Relaxed point defects in Y2Si2O7 (P-1)

Each is one defect in a periodic cell, named by the atoms that it adds and removes. Nearby atoms may have rearranged, and its site needn't be the most stable one. Unless it was free, the lattice is the bulk crystal's, which may come from another functional.

One interstitial Ni atom (NiO56Si16Y16, charge +1, atomic moments summing to 1 μB), loosely relaxed in r2SCAN:
89
Lattice="-6.3989 -6.6304 -0.0028 -6.8168 6.6374 0.0143 0.2058 0.9297 -11.9933" pbc="T T T"
Ni -9.786 4.247 -11.968
O -4.858 1.446 -11.933
O -11.512 1.474 -11.893
O -6.336 -1.337 -11.012
O -6.554 5.277 -10.994
O -1.865 2.788 -10.827
O -8.523 2.942 -10.828
Y -6.021 -3.643 -10.597
Y -10.828 -0.31 -10.648
Si -7.411 -0.152 -10.594
Si -0.795 -0.151 -10.609
Y -6.147 3.013 -10.582
Y -4.279 -0.223 -10.549
O -4.185 4.072 -10.476
O -4 -2.583 -10.359
Si -3.124 3.027 -9.854
O -6.228 -5.784 -9.752
O -8.687 -0.653 -9.761
O -2.095 -0.596 -9.767
O -6.472 0.875 -9.739
Si -9.736 2.973 -9.745
O -10.503 1.613 -9.371
O -3.984 1.711 -9.409
O -5.852 -3.199 -8.271
O -9.002 -3.082 -8.304
O -11.132 -0.795 -8.212
O -4.529 -0.766 -8.219
O -6.092 3.442 -8.238
O -9.211 3.538 -8.242
Y -8.884 -0.801 -7.586
Y -2.254 -0.788 -7.591
Y -12.321 1.229 -7.649
Y -5.721 1.253 -7.634
O -1.37 1.262 -7.49
Si -5.458 -1.881 -7.434
O -7.981 1.252 -7.448
Si -5.664 4.748 -7.399
Si -9.014 2.4 -7.054
Si -2.406 2.416 -7.11
O -6.693 -0.968 -6.874
O -6.894 5.68 -6.851
O -10.371 1.655 -6.587
O -3.753 1.664 -6.615
O -4.513 -2.356 -6.157
O -4.73 4.27 -6.112
O -8.241 -3.342 -5.843
O -8.459 3.285 -5.797
O -2.59 -0.731 -5.374
O -9.206 -0.741 -5.348
O -6.073 -4.749 -5.11
O -6.273 1.9 -5.09
Si -10.558 -1.482 -4.851
Si -3.952 -1.466 -4.906
Si -7.302 -3.818 -4.559
O -11.591 -0.324 -4.475
O -4.981 -0.314 -4.517
Si -7.507 2.81 -4.526
Y -10.713 1.73 -4.369
Y -4.082 1.743 -4.376
Y -7.242 -0.322 -4.326
Y -0.642 -0.299 -4.311
O -3.758 -2.602 -3.714
O -6.871 -2.51 -3.724
O -8.436 1.696 -3.739
O -1.832 1.724 -3.746
O -3.966 4.017 -3.654
O -7.11 4.129 -3.691
O -8.977 -0.781 -2.55
O -2.461 -0.681 -2.586
Si -3.229 -2.04 -2.212
O -6.489 0.054 -2.223
O -10.869 1.529 -2.195
O -4.278 1.588 -2.202
O -6.731 6.711 -2.21
Si -9.839 -2.094 -2.106
O -8.965 3.515 -1.601
O -8.779 -3.141 -1.484
Y -6.817 -2.082 -1.382
Si -12.168 1.081 -1.354
Si -5.553 1.083 -1.368
Y -8.687 1.154 -1.415
Y -6.942 4.573 -1.366
Y -2.138 1.241 -1.316
O -4.44 -2.009 -1.126
O -11.097 -1.856 -1.131
O -6.411 -4.347 -0.97
O -6.63 2.267 -0.952
O -1.448 -0.54 -0.068
O -8.102 -0.511 -0.029

One interstitial Ni atom (NiO56Si16Y16, charge +3, atomic moments summing to 1 μB), loosely relaxed in r2SCAN:
89
Lattice="-6.3989 -6.6304 -0.0028 -6.8168 6.6374 0.0143 0.2058 0.9297 -11.9933" pbc="T T T"
Ni -9.784 4.25 -11.966
O -4.837 1.442 -11.946
O -11.524 1.505 -11.859
O -6.344 -1.324 -10.995
O -8.694 3.026 -11.005
O -6.563 5.258 -11.006
O -1.892 2.763 -10.833
Y -6.107 -3.66 -10.582
Y -10.833 -0.297 -10.635
Si -0.805 -0.165 -10.631
Si -7.429 -0.147 -10.581
Y -6.092 3.046 -10.586
O -3.987 -2.563 -10.489
Y -4.361 -0.123 -10.48
O -4.172 4.095 -10.494
O -2.146 -0.645 -9.854
O -8.704 -0.638 -9.75
O -6.493 0.911 -9.754
Si -3.125 3.056 -9.841
O -6.263 -5.803 -9.749
Si -9.776 2.974 -9.738
O -10.528 1.631 -9.385
O -4.033 1.772 -9.394
O -5.817 -3.178 -8.307
O -8.995 -3.064 -8.303
O -9.209 3.544 -8.285
O -6.115 3.467 -8.256
O -11.143 -0.776 -8.218
O -4.535 -0.755 -8.223
Y -8.899 -0.789 -7.572
Y -2.249 -0.744 -7.601
Y -12.33 1.233 -7.632
Y -5.753 1.295 -7.593
O -7.999 1.265 -7.471
O -1.374 1.286 -7.524
Si -5.46 -1.871 -7.426
Si -5.676 4.766 -7.406
Si -9.022 2.412 -7.055
Si -2.407 2.431 -7.106
O -6.696 -0.963 -6.861
O -6.899 5.702 -6.842
O -10.38 1.675 -6.583
O -3.747 1.654 -6.628
O -4.517 -2.362 -6.151
O -4.733 4.273 -6.126
O -8.239 -3.347 -5.828
O -8.458 3.288 -5.8
O -2.579 -0.755 -5.378
O -9.211 -0.735 -5.336
O -6.068 -4.77 -5.119
O -6.271 1.895 -5.104
Si -10.557 -1.497 -4.856
Si -3.943 -1.479 -4.904
Si -7.291 -3.836 -4.553
O -4.962 -0.326 -4.495
Si -7.506 2.8 -4.533
Y -7.21 -0.365 -4.37
O -11.585 -0.345 -4.445
Y -10.718 1.69 -4.361
Y -4.069 1.733 -4.392
Y -0.631 -0.303 -4.33
O -3.761 -2.607 -3.668
O -6.851 -2.536 -3.706
O -8.429 1.683 -3.735
O -1.823 1.705 -3.74
O -3.975 4 -3.654
O -7.145 4.107 -3.655
O -8.93 -0.841 -2.566
O -2.432 -0.701 -2.57
Si -3.187 -2.042 -2.216
O -6.47 0.018 -2.209
O -13.092 0.099 -2.217
O -4.263 1.571 -2.215
Si -9.84 -2.123 -2.118
O -10.818 1.581 -2.11
O -8.793 -3.163 -1.468
Y -8.605 1.055 -1.483
O -8.976 3.494 -1.468
Y -6.873 -2.115 -1.376
Si -5.535 1.078 -1.382
Y -6.856 4.591 -1.38
Si -12.157 1.097 -1.332
Y -2.134 1.23 -1.326
O -11.071 -1.83 -1.124
O -6.403 -4.329 -0.959
O -6.621 2.253 -0.967
O -4.266 -2.094 -0.947
O -1.432 -0.568 -0.103
O -8.123 -0.509 -0.018
